Relaxed structures from a DFT study of InP (F-43m); in tension along [110]

They can include metastable forms, forms that only their symmetry keeps from distorting, and reference structures, such as a clean host or a free molecule. Many lattices were held, and may come from another functional.

The crystal (InP), relaxed in r2SCAN with its tensile strain held at 1% and its other strains free:
{"group": "Imm2", "cell": {"a": 4.176, "b": 4.218, "c": 5.874}, "sites": [["In", "2a", 0, 0, 0.9992], ["P", "2b", 0, 0.5, 0.7508]]}

The crystal (InP), relaxed in r2SCAN with its tensile strain held at 2.5% and its other strains free:
{"group": "Imm2", "cell": {"a": 4.176, "b": 4.281, "c": 5.825}, "sites": [["In", "2a", 0, 0, 0.9979], ["P", "2b", 0, 0.5, 0.7521]]}

The crystal (InP), relaxed in r2SCAN with its tensile strain held at 5% and its other strains free:
{"group": "Imm2", "cell": {"a": 4.177, "b": 4.385, "c": 5.739}, "sites": [["In", "2a", 0, 0, 0.996], ["P", "2b", 0, 0.5, 0.754]]}

The crystal (InP), relaxed in r2SCAN with its tensile strain held at 7.5% and its other strains free:
{"group": "Imm2", "cell": {"a": 4.18, "b": 4.49, "c": 5.649}, "sites": [["In", "2a", 0, 0, 0.9942], ["P", "2b", 0, 0.5, 0.7558]]}

The crystal (InP), relaxed in r2SCAN with its tensile strain held at 10% and its other strains free:
{"group": "Imm2", "cell": {"a": 4.184, "b": 4.594, "c": 5.556}, "sites": [["In", "2a", 0, 0, 0.9925], ["P", "2b", 0, 0.5, 0.7575]]}

The crystal (InP), relaxed in r2SCAN with its tensile strain held at 12.5% and its other strains free:
{"group": "Imm2", "cell": {"a": 4.189, "b": 4.698, "c": 5.456}, "sites": [["In", "2a", 0, 0, 0.9907], ["P", "2b", 0, 0.5, 0.7593]]}

The crystal (InP), relaxed in r2SCAN with its tensile strain held at 15% and its other strains free:
{"group": "Imm2", "cell": {"a": 4.196, "b": 4.803, "c": 5.354}, "sites": [["In", "2a", 0, 0, 0.989], ["P", "2b", 0, 0.5, 0.761]]}

The crystal (InP), relaxed in r2SCAN with its tensile strain held at 17.5% and its other strains free:
{"group": "Imm2", "cell": {"a": 4.202, "b": 4.907, "c": 5.245}, "sites": [["In", "2a", 0, 0, 0.9871], ["P", "2b", 0, 0.5, 0.7629]]}

The crystal (InP), relaxed in r2SCAN with its tensile strain held at 20% and its other strains free:
{"group": "Imm2", "cell": {"a": 4.208, "b": 5.012, "c": 5.129}, "sites": [["In", "2a", 0, 0, 0.9849], ["P", "2b", 0, 0.5, 0.7651]]}

The crystal (InP), relaxed in r2SCAN with its tensile strain held at 22.5% and its other strains free:
{"group": "Imm2", "cell": {"a": 4.213, "b": 5.116, "c": 5.006}, "sites": [["In", "2a", 0, 0, 0.9825], ["P", "2b", 0, 0.5, 0.7675]]}

The crystal (InP), relaxed in r2SCAN with its tensile strain held at 27.5% and its other strains free:
{"group": "Imm2", "cell": {"a": 4.201, "b": 5.325, "c": 4.632}, "sites": [["In", "2a", 0, 0, 0.9703], ["P", "2b", 0, 0.5, 0.7797]]}

The crystal (InP), relaxed in r2SCAN with its tensile strain held at 26.25% and its other strains free:
{"group": "Imm2", "cell": {"a": 4.209, "b": 5.273, "c": 4.746}, "sites": [["In", "2a", 0, 0, 0.9748], ["P", "2b", 0, 0.5, 0.7752]]}

The crystal (InP), relaxed in r2SCAN with its tensile strain held at 25% and its other strains free:
{"group": "Imm2", "cell": {"a": 4.213, "b": 5.221, "c": 4.849}, "sites": [["In", "2a", 0, 0, 0.9782], ["P", "2b", 0, 0.5, 0.7718]]}

The crystal (InP), relaxed in r2SCAN with its tensile strain held at 24.08% and its other strains free:
{"group": "Imm2", "cell": {"a": 4.213, "b": 5.182, "c": 4.913}, "sites": [["In", "2a", 0, 0, 0.98], ["P", "2b", 0, 0.5, 0.77]]}

The crystal (InP), relaxed in PBEsol with its tensile strain held at 1% and its other strains free:
{"group": "Imm2", "cell": {"a": 4.157, "b": 4.199, "c": 5.846}, "sites": [["In", "2a", 0, 0, 0.9992], ["P", "2b", 0, 0.5, 0.7508]]}

The crystal (InP), relaxed in PBEsol with its tensile strain held at 2.5% and its other strains free:
{"group": "Imm2", "cell": {"a": 4.156, "b": 4.261, "c": 5.797}, "sites": [["In", "2a", 0, 0, 0.9979], ["P", "2b", 0, 0.5, 0.7521]]}

The crystal (InP), relaxed in PBEsol with its tensile strain held at 5% and its other strains free:
{"group": "Imm2", "cell": {"a": 4.157, "b": 4.365, "c": 5.71}, "sites": [["In", "2a", 0, 0, 0.9958], ["P", "2b", 0, 0.5, 0.7542]]}

The crystal (InP), relaxed in PBEsol with its tensile strain held at 7.5% and its other strains free:
{"group": "Imm2", "cell": {"a": 4.16, "b": 4.469, "c": 5.617}, "sites": [["In", "2a", 0, 0, 0.9939], ["P", "2b", 0, 0.5, 0.7561]]}

The crystal (InP), relaxed in PBEsol with its tensile strain held at 10% and its other strains free:
{"group": "Imm2", "cell": {"a": 4.164, "b": 4.573, "c": 5.521}, "sites": [["In", "2a", 0, 0, 0.9921], ["P", "2b", 0, 0.5, 0.7579]]}

The crystal (InP), relaxed in PBEsol with its tensile strain held at 12.5% and its other strains free:
{"group": "Imm2", "cell": {"a": 4.17, "b": 4.677, "c": 5.418}, "sites": [["In", "2a", 0, 0, 0.9901], ["P", "2b", 0, 0.5, 0.7599]]}

The crystal (InP), relaxed in PBEsol with its tensile strain held at 15% and its other strains free:
{"group": "Imm2", "cell": {"a": 4.177, "b": 4.78, "c": 5.308}, "sites": [["In", "2a", 0, 0, 0.9881], ["P", "2b", 0, 0.5, 0.7619]]}

The crystal (InP), relaxed in PBEsol with its tensile strain held at 17.5% and its other strains free:
{"group": "Imm2", "cell": {"a": 4.184, "b": 4.884, "c": 5.188}, "sites": [["In", "2a", 0, 0, 0.9859], ["P", "2b", 0, 0.5, 0.7641]]}

The crystal (InP), relaxed in PBEsol with its tensile strain held at 22.5% and its other strains free:
{"group": "Imm2", "cell": {"a": 4.194, "b": 5.092, "c": 4.814}, "sites": [["In", "2a", 0, 0, 0.9763], ["P", "2b", 0, 0.5, 0.7737]]}

The crystal (InP), relaxed in PBEsol with its tensile strain held at 21.25% and its other strains free:
{"group": "Imm2", "cell": {"a": 4.194, "b": 5.04, "c": 4.947}, "sites": [["In", "2a", 0, 0, 0.9803], ["P", "2b", 0, 0.5, 0.7697]]}

The crystal (InP), relaxed in PBEsol with its tensile strain held at 20% and its other strains free:
{"group": "Imm2", "cell": {"a": 4.191, "b": 4.988, "c": 5.035}, "sites": [["In", "2a", 0, 0, 0.9825], ["P", "2b", 0, 0.5, 0.7675]]}

The crystal (InP), relaxed in RPBE with its tensile strain held at 1% and its other strains free:
{"group": "Imm2", "cell": {"a": 4.254, "b": 4.297, "c": 5.987}, "sites": [["In", "2b", 0, 0.5, 0.9993], ["P", "2a", 0, 0, 0.7507]]}

The crystal (InP), relaxed in RPBE with its tensile strain held at 2.5% and its other strains free:
{"group": "Imm2", "cell": {"a": 4.254, "b": 4.361, "c": 5.942}, "sites": [["In", "2a", 0, 0, 0.9982], ["P", "2b", 0, 0.5, 0.7518]]}

The crystal (InP), relaxed in RPBE with its tensile strain held at 5% and its other strains free:
{"group": "Imm2", "cell": {"a": 4.256, "b": 4.467, "c": 5.865}, "sites": [["In", "2b", 0, 0.5, 0.9966], ["P", "2a", 0, 0, 0.7534]]}

The crystal (InP), relaxed in RPBE with its tensile strain held at 7.5% and its other strains free:
{"group": "Imm2", "cell": {"a": 4.257, "b": 4.573, "c": 5.785}, "sites": [["In", "2a", 0, 0, 0.995], ["P", "2b", 0, 0.5, 0.755]]}

The crystal (InP), relaxed in RPBE with its tensile strain held at 10% and its other strains free:
{"group": "Imm2", "cell": {"a": 4.259, "b": 4.68, "c": 5.704}, "sites": [["In", "2a", 0, 0, 0.9936], ["P", "2b", 0, 0.5, 0.7564]]}

The crystal (InP), relaxed in RPBE with its tensile strain held at 12.5% and its other strains free:
{"group": "Imm2", "cell": {"a": 4.263, "b": 4.786, "c": 5.621}, "sites": [["In", "2a", 0, 0, 0.9922], ["P", "2b", 0, 0.5, 0.7578]]}

The crystal (InP), relaxed in RPBE with its tensile strain held at 15% and its other strains free:
{"group": "Imm2", "cell": {"a": 4.266, "b": 4.892, "c": 5.535}, "sites": [["In", "2a", 0, 0, 0.9908], ["P", "2b", 0, 0.5, 0.7592]]}

The crystal (InP), relaxed in RPBE with its tensile strain held at 17.5% and its other strains free:
{"group": "Imm2", "cell": {"a": 4.271, "b": 4.999, "c": 5.445}, "sites": [["In", "2a", 0, 0, 0.9894], ["P", "2b", 0, 0.5, 0.7606]]}

The crystal (InP), relaxed in RPBE with its tensile strain held at 20% and its other strains free:
{"group": "Imm2", "cell": {"a": 4.275, "b": 5.105, "c": 5.352}, "sites": [["In", "2a", 0, 0, 0.988], ["P", "2b", 0, 0.5, 0.762]]}

The crystal (InP), relaxed in RPBE with its tensile strain held at 22.5% and its other strains free:
{"group": "Imm2", "cell": {"a": 4.279, "b": 5.212, "c": 5.255}, "sites": [["In", "2a", 0, 0, 0.9864], ["P", "2b", 0, 0.5, 0.7636]]}

The crystal (InP), relaxed in RPBE with its tensile strain held at 30% and its other strains free:
{"group": "Imm2", "cell": {"a": 4.276, "b": 5.531, "c": 4.84}, "sites": [["In", "2a", 0, 0, 0.9761], ["P", "2b", 0, 0.5, 0.7739]]}

The crystal (InP), relaxed in RPBE with its tensile strain held at 27.5% and its other strains free:
{"group": "Imm2", "cell": {"a": 4.282, "b": 5.424, "c": 5.014}, "sites": [["In", "2a", 0, 0, 0.9813], ["P", "2b", 0, 0.5, 0.7687]]}

The crystal (InP), relaxed in RPBE with its tensile strain held at 25% and its other strains free:
{"group": "Imm2", "cell": {"a": 4.282, "b": 5.318, "c": 5.147}, "sites": [["In", "2a", 0, 0, 0.9843], ["P", "2b", 0, 0.5, 0.7657]]}
